Relaxed surfaces of Cs2S8O25 (P-1)

Miller indices refer to the conventional cell with roughly a = 8.0 Å, b = 8.3 Å, c = 17.0 Å, alpha = 92.7°, beta = 74.8°, gamma = 93.3°. A slab's termination, or an adsorbate's site, needn't be the most stable one. Unless it was free, the lattice is the bulk crystal's, which may come from another functional.

A (01-1) slab (8 Cs, 100 O and 32 S atoms), relaxed in r2SCAN+rVV10 with the first 76 atoms held:
140
Lattice="7.9035 0 0 -3.5851 18.0293 0 0 0 33.1094" pbc="T T F"
O 0.251 11.808 12.501
O 0.569 1.439 12.621
O 4.873 15.041 12.569
O 1.841 9.909 12.798
O 1.855 14.336 12.85
O -1.426 17.569 12.919
O 4.967 10.786 13.044
O 5.091 7.293 13.288
S 1.309 0.542 13.436
S -2.387 14.538 13.714
O -1.115 13.939 13.78
O -1.052 5.773 14.063
O 1.224 3.668 14.241
Cs 1.758 7.076 14.202
O -0.964 9.742 14.16
S 5.671 10.362 14.198
O 4.347 17.772 14.192
S 5.569 6.375 14.288
O 4.418 13.487 14.336
O 2.049 1.248 14.583
Cs 5.708 2.717 14.817
O 4.56 5.563 14.915
O -2.324 15.669 14.876
O 4.626 9.453 15.001
O -2.042 11.604 15.211
O 3.136 15.969 15.182
S 4.364 16.65 15.321
S 1.582 2.842 15.36
O 6.07 7.502 15.609
S 4.652 12.613 15.676
O 3.46 11.874 15.804
O 0.029 16.789 15.88
O 2.847 3.099 15.98
O 0.503 2.418 16.213
S 5.071 8.464 16.268
O 0.521 12.634 16.433
O 3.83 7.82 16.54
O -3.063 17.201 16.534
O 5.529 0.187 16.57
O 0.934 8.835 16.575
O -2.65 13.402 16.676
S 0.703 17.572 16.841
O 0.953 5.589 16.896
O 6.512 4.908 17.129
O 5.745 9.248 17.229
O 2.315 14.162 17.305
S 1.122 13.423 17.433
O 3.289 0.505 17.501
S -0.126 5.165 17.749
S 1.41 9.387 17.789
O 2.638 10.067 17.927
O -0.088 14.432 17.898
O 1.148 16.583 18.109
O 4.799 2.444 18.195
O 0.195 10.368 18.233
Cs 3.651 5.29 18.292
O -0.593 6.759 18.526
S 3.79 1.632 18.821
O 1.356 12.55 18.774
Cs 7.601 0.931 18.908
O 0.232 4.339 18.869
O 1.427 8.264 18.918
S 0.103 15.674 18.911
O -1.165 16.294 18.95
O 2.508 2.234 19.047
O -1.014 12.097 19.329
S 0.258 11.498 19.395
S 0.146 7.465 19.674
O 4.268 0.714 19.821
O 0.807 15.25 20.065
O -0.704 8.467 20.191
O 3.919 11.701 20.259
O 3.933 16.128 20.311
O 0.887 6.568 20.489
O 0.901 10.995 20.541
O -2.38 14.228 20.609
O 4.46 2.139 8.185
O 1.652 15.99 8.733
O 6.363 3.599 8.865
O 1.825 12.061 8.937
O 0.132 8.437 9.036
S 5.13 2.947 9.129
O 3.357 17.553 9.701
O 4.099 3.873 9.797
S 2.176 16.787 9.77
O 2.397 8.64 9.975
S 2.369 12.689 10.078
O 3.616 13.354 10.105
S 0.992 8.452 10.176
O 0.916 17.759 10.173
O 5.603 1.951 10.411
O 5.436 5.924 10.475
Cs 5.283 8.949 10.525
O 1.184 13.734 10.517
O 0.466 10.141 10.789
S 4.524 5.026 11.124
O 2.358 15.904 11.11
S 4.595 0.992 11.182
O 3.292 1.539 11.176
Cs 0.377 4.285 11.266
O 0.593 7.625 11.289
O 2.421 11.675 11.302
O 3.196 5.5 11.386
O -0.027 15.458 11.618
S 1.239 14.846 11.693
S 1.129 10.826 11.984
O 5.108 4.145 12.104
O 5.279 0.607 12.362
O 4.08 7.4 20.747
O 4.251 3.862 21.005
S 4.645 15.211 21.126
S 4.535 11.191 21.417
O -2.103 10.578 21.491
O 6.163 2.508 21.723
O 0.862 0.382 21.821
Cs 1.078 3.722 21.843
O 3.353 14.361 21.807
O 6.067 6.468 21.933
S 4.764 7.015 21.928
S 4.835 2.981 21.986
O 3.416 10.132 21.999
O -2.595 15.895 22.32
O 3.923 2.083 22.634
O 4.59 12.302 22.592
Cs 0.491 17.087 22.585
O 3.757 6.056 22.698
O 4.858 8.277 22.937
S -3.122 17.584 22.934
O 2.158 12.682 23.004
S 3.405 13.347 23.032
O 3.377 17.396 23.135
O 5.26 4.134 23.312
S 3.598 9.25 23.339
O 2.417 8.483 23.409
S 4.229 5.06 23.981
O -2.261 17.599 24.074
O 2.996 4.408 24.245
O 3.949 13.975 24.172
O 4.122 10.046 24.376
O 4.899 5.868 24.925

A (101) slab (8 Cs, 100 O and 32 S atoms), relaxed in r2SCAN+rVV10 with the first 70 atoms held:
140
Lattice="8.4387 0 0 -0.8129 16.8982 0 0 0 32.6929" pbc="T T F"
O 0.729 12.794 12.676
S 4.481 6.284 12.773
O 5.847 15.757 12.822
O 3.472 9.304 12.934
O 5.181 4.638 13.023
O 1.245 8.328 13.015
S 3.924 12.523 13.067
S 1.218 11.565 13.168
O 3.514 14.082 13.151
O 2.875 3.066 13.318
Cs 6.395 9.288 13.77
O 2.714 11.832 13.856
O 5.064 12.281 13.872
O 0.408 1.665 13.986
O 7.543 6.226 14.086
O 2.822 16.156 14.133
O 4.368 6.65 14.155
O 0.575 10.851 14.219
S 6.001 16.001 14.199
O 6.209 0.598 14.379
O 7.994 3.844 14.459
S 3.353 14.922 14.553
S 0.238 2.594 15.036
O 4.894 15.099 15.01
O 7.171 15.846 14.965
S 7.864 5.484 15.269
O 5.221 2.49 15.422
O 2.809 14.074 15.538
S 6.055 1.404 15.78
O 0.732 5.685 15.831
O 0.065 13.174 15.875
O 1.252 2.904 15.981
O 7.526 1.934 16.08
Cs 2.177 8.805 16.106
O 6.797 5.238 16.203
O 7.48 8.427 16.49
Cs 3.661 4.86 16.587
O 6.751 11.732 16.613
O 4.587 10.761 16.712
O 5.773 0.491 16.818
O 5.106 7.981 16.862
S -0.216 12.261 16.913
O 2.217 16.49 17.155
O 0.617 11.175 17.271
S 6.413 8.181 17.424
S 5.601 11.071 17.657
O 6.293 14.718 17.728
O 0.132 15.465 17.683
S 1.673 15.642 18.14
O 6.283 9.821 18.234
O -0.37 13.067 18.314
O 5.263 2.815 18.473
O 1.47 7.016 18.538
S 7.464 14.562 18.494
O 6.734 7.439 18.606
O 2.204 14.407 18.56
O 5.43 12 18.707
O 0.775 1.385 18.821
O 3.124 1.834 18.837
Cs 7.882 4.377 18.923
O 2.963 10.599 19.375
S 4.62 2.1 19.525
O 1.512 16.482 19.542
S 1.915 1.142 19.626
O 4.593 5.338 19.678
O 0.657 9.027 19.67
O 2.366 4.362 19.759
S 1.358 7.381 19.92
O 7.617 14.807 19.871
O 5.11 0.871 20.017
O 1.14 14.718 8.173
O 0.141 10.141 8.716
Cs 3.258 10.551 8.764
O 6.171 9.749 8.897
O 7.701 13.468 8.952
O 5.515 12.533 9.131
S 0.751 13.887 9.248
O 4.137 1.182 9.524
S 7.444 9.864 9.545
O 1.512 12.771 9.67
O 1.992 0.216 9.942
O 7.333 16.394 9.877
S 6.591 12.752 10.03
S 3.514 0.369 10.492
O 7.289 11.475 10.479
O 0.628 14.76 10.611
O 7.656 9.051 10.709
S 0.016 16.256 10.716
O 6.209 4.355 10.8
O 2.354 8.628 10.856
O 3.18 16.018 10.933
O 1.683 2.979 11.13
O 6.493 13.628 11.135
O 4.018 3.464 11.155
Cs 0.25 6.069 11.21
O 3.864 12.219 11.688
O 3.272 1.205 11.864
S 2.828 2.77 11.939
S 5.524 3.702 11.858
O 5.495 6.947 12.004
O 1.552 10.644 11.986
O 3.249 5.98 12.097
O 0.077 16.541 12.092
S 2.253 8.991 12.237
O 5.955 2.459 12.376
O -0.117 11.206 20.317
S 3.585 4.674 20.456
O 2.589 7.686 20.596
O 4.948 14.022 20.601
O 4.286 3.021 20.707
O 0.343 6.718 20.689
S 0.314 9.963 20.835
S 3.01 10.895 20.754
O 2.566 12.46 20.829
O 1.974 1.446 21.005
Cs 5.589 7.597 21.483
O 1.82 10.202 21.538
O 7.784 0.037 21.558
O 4.156 10.687 21.563
O 3.485 5.037 21.837
O 1.846 14.546 21.759
O -0.371 9.31 21.893
O 6.621 4.614 21.984
S 5.009 14.308 21.977
O 4.397 15.803 22.082
O 6.988 2.19 22.214
S 2.325 13.296 22.201
S 7.686 0.914 22.663
O 3.847 13.449 22.751
O 6.131 14.169 22.816
O 4.326 0.895 23.023
S 6.833 3.801 23.148
O 1.701 12.483 23.169
S 4.275 16.676 23.445
O 0.323 1.132 23.562
O 6.576 0.198 23.741
O 8.106 3.916 23.796
Cs 2.58 3.114 23.929
O 5.697 3.524 23.977
O 3.886 15.846 24.52

A (010) slab (8 Cs, 100 O and 32 S atoms), relaxed in r2SCAN+rVV10 with the first 108 atoms held:
140
Lattice="7.9035 0 0 3.3641 16.5799 0 0 0 37.9009" pbc="T T F"
O 1.523 4.193 12.473
O 9.791 12.58 12.546
O 6.3 3.302 12.663
O 6.849 0.31 12.771
O 2.178 6.92 12.875
O 3.592 14.298 13.173
O 9.053 14.707 13.304
S 10.268 13.631 13.365
O 4.479 0.167 13.473
O 3.114 2.649 13.618
S 2.264 3.777 13.612
Cs 6.662 6.344 13.827
S 9.116 16.247 13.81
S 2.536 6.707 14.25
O 3.003 4.934 14.301
O 9.81 9.853 14.336
O 1.509 0.247 14.481
O 0.983 3.42 14.652
O 3.801 7.222 14.68
O 7.466 9.358 14.858
O 10.284 13.16 14.886
O 9.759 16.333 15.058
O 1.457 6.727 15.202
O 8.265 11.646 15.238
S 8.731 9.873 15.289
S 2.152 0.333 15.729
Cs 4.605 10.236 15.711
S 9.004 12.803 15.927
O 8.154 13.931 15.92
O 6.788 16.413 16.065
O 2.215 1.873 16.234
S 1 2.949 16.173
O 7.675 2.281 16.365
O 4.568 3.331 16.604
O 6.484 4.916 16.553
O 9.09 9.66 16.664
O 4.418 16.269 16.767
O 5.753 7.669 16.945
O 4.967 13.278 16.876
O 1.476 4 16.992
S 5.242 4.471 17.092
O 9.745 12.387 17.065
O 4.243 5.629 17.23
O 3.462 7.878 17.798
S 4.744 7.24 17.877
S 5.671 13.438 18.094
Cs 8.555 6.659 18.279
O 6.939 12.871 18.348
O 5.862 15.008 18.416
S 4.652 16.117 18.36
O 5.688 4.183 18.674
O 5.091 10.297 18.712
O 3.46 15.522 18.816
O 1.889 0.7 18.88
O 8.424 16.487 19.021
O 6.854 1.665 19.085
O 5.222 6.891 19.189
O 4.626 13.005 19.227
S 5.661 1.07 19.541
O 4.451 2.179 19.485
O 3.374 4.317 19.553
Cs 9.662 10.528 19.622
S 4.643 3.75 19.806
S 5.569 9.947 20.024
O 6.851 9.309 20.103
O 6.07 11.558 20.671
O 8.472 4.801 20.836
S 5.071 12.716 20.809
O 8.837 13.187 20.909
O 5.346 3.91 21.025
O 4.56 9.519 20.955
O 5.895 0.918 21.134
O 9.127 7.527 21.237
O 3.83 12.271 21.348
O 5.745 13.856 21.297
O 10.541 14.906 21.535
S 9.313 14.239 21.728
O 8.098 15.314 21.667
O 3.525 0.774 21.836
O 2.159 3.256 21.981
S 1.309 4.384 21.974
S 4.797 0.275 22.172
Cs 5.708 6.951 22.19
S 1.582 7.314 22.612
O 2.049 5.542 22.663
O 8.856 10.46 22.699
O 0.554 0.855 22.843
O 7.933 4.027 23.014
O 2.847 7.829 23.043
O 6.512 9.965 23.221
O 9.33 13.768 23.249
O 5.441 0.36 23.42
O 8.406 7.334 23.565
O 7.31 12.253 23.6
S 7.777 10.48 23.651
S 1.198 0.94 24.091
Cs 3.651 10.843 24.074
S 8.05 13.41 24.289
O 7.2 14.538 24.283
O 2.47 0.44 24.428
S 7.949 3.556 24.535
O 1.261 2.481 24.597
O 6.721 2.889 24.728
O 8.135 10.268 25.026
O 0.1 0.297 25.13
O 4.013 13.885 25.238
O 8.426 4.607 25.355
O 8.79 12.994 25.427
O 5.842 2.958 8.146
O 7.924 4.308 8.361
O 7.201 7.334 8.619
S 6.588 4.004 8.735
O 5.714 5.235 8.896
S 6.347 6.842 9.651
O 5.051 7.42 9.833
Cs 2.247 5.911 9.909
O 6.853 3.556 10.365
O 7.875 0.95 10.713
O 9.37 15.861 10.674
O 7.006 6.343 10.837
O 4.481 3.761 11.037
O 5.49 1.588 11.062
S 6.647 0.434 11.17
S 5.723 3.165 11.377
S 4.591 14.022 26.524
S 0.303 0.173 26.731
O 4.824 15.599 26.839
O 5.832 13.426 26.863
O 3.307 10.844 27.064
O 0.943 1.326 27.227
O 10.342 16.237 27.188
O 3.461 13.632 27.536
Cs 8.067 11.276 27.992
O 5.263 9.768 28.068
S 3.966 10.345 28.25
O 4.6 11.952 29.004
S 3.725 13.183 29.165
O 3.112 9.854 29.282
O 10.293 12.879 29.54
O 4.472 14.229 29.755

A (01-1) slab (8 Cs, 100 O and 32 S atoms), relaxed in r2SCAN+rVV10 with the first 64 atoms held:
140
Lattice="7.9035 0 0 -3.5851 18.0293 0 0 0 32.0422" pbc="T T F"
O 0.953 5.589 12.517
S 0.703 17.572 12.463
O 6.512 4.908 12.75
O 5.745 9.248 12.85
O 2.315 14.162 12.927
O 3.289 0.505 13.122
S 1.122 13.423 13.055
S -0.126 5.165 13.37
S 1.41 9.387 13.41
O 2.638 10.067 13.549
O -0.088 14.432 13.519
O 1.148 16.583 13.73
O 4.799 2.444 13.816
Cs 3.651 5.29 13.913
O 0.195 10.368 13.854
O -0.593 6.759 14.147
S 3.79 1.632 14.442
O 1.356 12.55 14.395
Cs 7.601 0.931 14.529
O 0.232 4.339 14.49
O 1.427 8.264 14.539
S 0.103 15.674 14.533
O -1.165 16.294 14.571
O 2.508 2.234 14.668
S 0.258 11.498 15.017
O -1.014 12.097 14.951
S 0.146 7.465 15.295
O 4.268 0.714 15.442
O 0.807 15.25 15.687
O -0.704 8.467 15.812
O 3.919 11.701 15.88
O 3.933 16.128 15.932
O 0.887 6.568 16.11
O 0.901 10.995 16.162
O -2.38 14.228 16.23
O 4.013 7.445 16.356
O 4.137 3.952 16.6
S 4.673 15.231 16.747
S 4.562 11.197 17.025
O -2.069 10.599 17.092
O 5.897 2.432 17.374
Cs 0.804 3.735 17.513
O 5.985 6.402 17.471
S 4.717 7.022 17.51
O 3.393 14.432 17.503
O 0.27 0.328 17.552
S 4.615 3.034 17.6
O 3.464 10.146 17.647
O -2.491 15.937 17.895
Cs 1.169 17.405 18.129
O 3.606 2.223 18.226
O 4.625 12.328 18.188
O 3.672 6.113 18.312
O 4.908 8.264 18.523
O 2.182 12.629 18.494
S 3.41 13.309 18.632
S -2.957 17.53 18.672
O 5.116 4.161 18.92
S 3.698 9.272 18.988
O 2.505 8.533 19.116
O -0.925 13.448 19.192
O -1.692 17.787 19.292
O 3.867 17.107 19.525
S 4.117 5.123 19.58
O 4.678 15.102 8.142
O 0.366 1.567 8.349
O -1.564 17.732 8.384
O 4.874 10.882 8.695
S 1.191 0.642 9.039
O 4.666 7.312 8.968
O -1.185 14.001 9.101
S -2.463 14.583 9.207
O 6.537 5.804 9.502
O -1.023 9.801 9.723
Cs 1.486 6.986 9.842
S 5.615 10.424 9.804
O 4.304 17.786 9.838
S 5.284 6.395 9.88
O 4.421 13.528 9.922
O 1.187 3.731 9.971
O 1.998 1.283 10.176
Cs 5.758 2.784 10.419
O -2.284 15.702 10.37
O 4.384 5.547 10.624
O 4.589 9.541 10.652
O -2.026 11.674 10.827
O 3.197 15.938 10.863
S 4.417 16.644 10.936
S 1.57 2.853 11.037
O 5.958 7.518 11.165
S 4.703 12.697 11.29
O 3.507 11.976 11.483
O 0.032 16.787 11.501
O 2.857 3.056 11.633
O 0.507 2.4 11.9
S 5.027 8.505 11.884
O 0.521 12.634 12.055
O -2.949 17.175 12.132
O 5.528 0.191 12.186
O 3.773 7.89 12.17
O 0.929 8.836 12.197
O -2.577 13.531 12.239
O -0.506 9.165 19.803
O 3.891 13.859 19.845
O 2.877 4.476 19.857
O -0.135 5.52 19.91
O 1.047 14.806 19.872
O 4.299 10.061 19.988
O -0.006 2.266 20.142
S -0.207 14.191 20.158
O 5.548 1.611 20.409
O 4.788 5.908 20.541
O 1.312 10.72 20.559
S 0.117 9.999 20.752
O -1.139 15.177 20.877
S 6.835 1.813 21.005
S 0.403 6.052 21.106
O 1.623 6.757 21.179
O -1.057 11.022 21.215
O 0.231 13.154 21.39
O 0.436 17.148 21.418
Cs 2.647 1.882 21.623
O -0.8 6.994 21.672
O 6.407 3.383 21.867
O 7.217 0.935 22.071
O 0.399 9.168 22.12
O 0.515 4.909 22.204
S -0.796 12.272 22.238
Cs 3.334 15.709 22.2
S -0.464 16.301 22.162
O -2.061 12.895 22.319
O -1.717 16.891 22.54
S -0.62 8.112 22.835
O 6.004 8.695 22.941
S -0.689 4.024 23.004
O 0.154 15.384 23.074
O -0.055 11.814 23.348
O 0.136 3.1 23.693
O 6.384 4.963 23.658
O 0.142 7.594 23.9

A (101) slab (8 Cs, 100 O and 32 S atoms), relaxed in r2SCAN+rVV10 with the first 90 atoms held:
140
Lattice="8.4387 0 0 -0.8129 16.8982 0 0 0 35.0511" pbc="T T F"
S 7.864 5.484 12.605
O 5.221 2.49 12.758
O 2.809 14.074 12.875
S 6.055 1.404 13.117
O 0.732 5.685 13.168
O 0.065 13.174 13.211
O 1.252 2.904 13.317
O 7.526 1.934 13.416
Cs 2.177 8.805 13.443
O 6.797 5.238 13.539
O 7.48 8.427 13.827
Cs 3.661 4.86 13.924
O 6.751 11.732 13.95
O 4.587 10.761 14.049
O 5.773 0.491 14.155
O 5.106 7.981 14.198
S -0.216 12.261 14.25
O 2.217 16.49 14.492
O 0.617 11.175 14.608
S 6.413 8.181 14.761
S 5.601 11.071 14.994
O 0.132 15.465 15.02
O 6.293 14.718 15.065
S 1.673 15.642 15.477
O 6.283 9.821 15.571
O -0.37 13.067 15.651
O 5.263 2.815 15.81
S 7.464 14.562 15.83
O 1.47 7.016 15.875
O 6.734 7.439 15.943
O 2.204 14.407 15.897
O 5.43 12 16.044
O 0.775 1.385 16.157
O 3.124 1.834 16.174
Cs 7.882 4.377 16.26
O 2.963 10.599 16.712
S 4.62 2.1 16.862
O 1.512 16.482 16.879
S 1.915 1.142 16.963
O 4.593 5.338 17.015
O 0.657 9.027 17.006
O 2.366 4.362 17.096
O 7.617 14.807 17.208
S 1.358 7.381 17.257
O 5.11 0.871 17.353
O -0.165 11.178 17.698
S 3.587 4.668 17.794
O 4.953 14.141 17.843
O 4.287 3.021 18.045
O 0.351 6.711 18.037
O 2.579 7.687 17.955
S 3.03 10.906 18.088
S 0.324 9.949 18.189
O 2.62 12.465 18.172
O 1.982 1.449 18.339
Cs 5.502 7.672 18.791
O 1.821 10.215 18.877
O 4.17 10.664 18.894
O 7.953 0.049 19.007
O 6.65 4.61 19.108
O 3.475 5.033 19.176
O -0.319 9.234 19.241
S 5.107 14.385 19.221
O 1.928 14.54 19.154
O 4.502 15.88 19.4
O 7.1 2.228 19.48
S 2.459 13.305 19.574
O 4 13.482 20.031
O 6.277 14.229 19.986
S 7.783 0.978 20.057
S 6.97 3.868 20.29
O 4.327 0.874 20.443
O 1.915 12.457 20.559
S 4.348 16.686 20.801
O -0.162 4.068 20.853
O 7.61 11.557 20.896
O 0.358 1.288 21.002
O 6.632 0.317 21.101
Cs 1.283 7.188 21.127
O 5.903 3.622 21.224
O 6.587 6.811 21.512
Cs 2.768 3.244 21.608
O 5.857 10.115 21.635
O 3.693 9.145 21.734
O 4.066 15.773 21.84
O 4.213 6.364 21.883
S 7.329 10.645 21.934
O 1.323 14.873 22.176
O -0.276 9.559 22.293
S 5.52 6.565 22.446
O 2.677 8.295 8.379
O 4.272 12.086 9.195
O 1.88 10.452 9.344
S 2.403 8.679 9.716
O 1.074 12.664 9.849
O 6.026 15.693 10.254
O 1.221 8.181 10.366
S 1.47 11.433 10.42
O 3.68 13.977 10.546
O 3.528 8.914 10.598
S 4.167 12.42 10.562
Cs 6.608 9.101 10.867
O 2.927 11.705 11.245
O 0.426 1.673 11.321
O 7.521 6.224 11.434
O 2.885 16.081 11.373
O 0.714 10.817 11.465
O 5.237 12.27 11.479
S 6.06 15.989 11.63
O 6.225 0.592 11.719
O 7.985 3.841 11.808
S 3.404 14.871 11.875
S 0.236 2.597 12.371
O 4.927 15.108 12.409
O 7.187 15.905 12.468
O 5.384 13.042 22.583
O 7.644 13.839 22.643
S 4.709 9.452 22.68
O 5.399 8.208 23.243
S 0.728 14.076 23.176
O 7.159 11.457 23.332
S 6.511 12.958 23.421
O 4.231 1.232 23.586
O 5.862 5.825 23.617
O 7.333 16.677 23.572
O 4.518 10.376 23.73
O 1.247 12.866 23.678
O 2.018 0.344 23.806
Cs 6.776 2.948 24.184
O 1.417 3.135 24.453
O 0.452 14.97 24.505
S -0.036 16.527 24.489
S 3.474 0.616 24.631
O 3.724 3.868 24.685
O 6.544 13.254 24.798
O 3.058 16.284 25.202
S 2.542 3.37 25.335
O 3.065 1.597 25.707
O -0.14 16.861 25.856
O 2.267 3.754 26.672

A (1-11) slab (8 Cs, 100 O and 32 S atoms), relaxed in r2SCAN+rVV10 with the first 48 atoms held:
140
Lattice="10.8901 0 0 -3.0715 16.6366 0 0 0 29.0698" pbc="T T F"
O 6.883 10.408 12.346
O 2.171 3.087 12.391
S 4.101 15.596 12.507
O 9.866 3.197 12.587
S 3.566 9.067 12.735
S -1.582 15.113 12.696
O -2.429 16.236 12.742
O -2.057 11.918 12.775
O 2.727 15.557 12.807
Cs 6.205 5.619 12.857
O 3.836 1.338 13.037
O 2.293 8.692 13.287
O 3.804 10.783 13.335
O 6.482 12.558 13.343
O 5.143 16.029 13.348
O 7.742 8.229 13.363
O 4.732 8.513 13.354
S 7.35 11.446 13.377
S 2.738 11.889 13.38
O 1.415 11.38 13.459
O -1.137 14.36 13.801
Cs 1.561 5.459 14.238
O 3.223 12.931 14.201
O 4.306 3.809 14.475
O 7.753 10.827 14.595
Cs -0.392 9.177 14.831
O 8.836 1.705 14.869
O 2.306 0.275 15.268
O -0.246 3.256 15.611
O 5.577 2.077 15.727
S 9.321 2.746 15.69
S 4.709 3.189 15.693
O 8.255 3.852 15.735
O 7.327 6.122 15.716
O 4.317 6.407 15.707
O 3.845 15.243 15.722
O 9.766 5.943 15.783
O 8.223 13.298 16.033
Cs 5.854 9.017 16.213
O 3.226 2.718 16.295
S 8.493 5.568 16.335
O 0.527 15.036 16.328
O 6.26 15.715 16.263
S -0.321 16.159 16.374
O 2.193 11.438 16.483
S 4.887 15.676 16.563
O 5.176 4.227 16.723
O -1.002 11.548 16.679
O 9.922 4.515 8.398
Cs 7.305 6.339 8.622
O 3.683 2.393 8.78
O 8.156 0.923 9.197
O 5.493 3.936 9.479
O 0.407 2.79 9.558
S 4.17 3.425 9.614
S -0.465 3.9 9.575
O -1.1 15.893 9.611
O 2.234 6.833 9.734
O -0.785 7.156 9.715
O 3.11 4.504 9.752
O 4.667 6.574 9.838
O 3.26 13.858 9.926
S 8.592 0.193 10.322
O 8.981 3.409 10.283
Cs 0.846 9.698 10.31
O 6.37 15.705 10.281
O 1.258 16.428 10.272
S 3.374 6.255 10.368
O 8.104 12.124 10.399
S -0.126 16.353 10.52
O 0.071 4.925 10.594
O 4.894 12.147 10.72
S 3.903 13.124 10.949
O 2.375 1.141 11.027
S -0.787 6.444 10.965
O 6.97 8.335 11.038
O -0.449 12.565 11.136
O 4.16 16.477 11.113
O 4.295 2.768 11.178
O 3.603 9.27 11.315
S -1.852 12.596 11.343
O 9.345 1.199 11.372
O 8.814 5.952 11.383
O -2.325 14.116 11.635
S 8.872 2.709 11.711
O 9.092 9.372 11.699
O 3.316 6.021 11.787
O 2.705 12.503 11.808
O -0.217 15.466 11.896
O 7.487 2.722 12.008
O 0.085 6.93 11.993
O 4.621 14.15 11.991
S 3.16 2.123 12.078
S 7.791 8.876 12.078
S 4.268 5.76 16.992
S -1.991 12.512 16.992
O 7.437 0.485 17.079
O 1.083 7.705 17.077
O 4.572 11.914 17.062
O -1.686 15.806 17.174
O 9.354 2.133 17.262
O 8.742 8.614 17.283
O 3.494 0.519 17.435
O 2.967 5.263 17.371
S 3.187 11.926 17.359
S 3.021 2.04 17.727
O 3.245 8.683 17.687
O 2.714 13.437 17.697
O 8.456 5.366 17.755
O 1.618 2.07 17.933
O 7.764 11.867 17.892
O 5.089 6.3 18.032
O -1.207 13.495 18.043
O 4.828 14.795 17.956
S 8.156 1.512 18.12
S 1.956 8.191 18.105
O 7.165 2.488 18.35
O 1.098 9.71 18.475
S -1.777 14.919 18.55
O 3.955 2.511 18.671
S 8.685 8.38 18.702
S 3.467 14.443 18.748
Cs 0.323 4.937 18.76
O 3.078 11.226 18.787
O 7.73 14.844 18.798
O 2.618 15.567 18.789
O 8.799 0.777 19.144
O 7.392 8.061 19.232
O -1.066 7.803 19.336
O 8.948 10.131 19.318
O 1.954 7.479 19.355
S 1.634 10.736 19.495
S 7.889 11.21 19.456
O 0.762 11.845 19.512
O -0.803 15.379 19.459
O 6.566 10.699 19.59
O 3.903 13.712 19.873
O 8.376 12.243 20.29
Cs 4.754 8.296 20.448
O 2.137 10.121 20.671
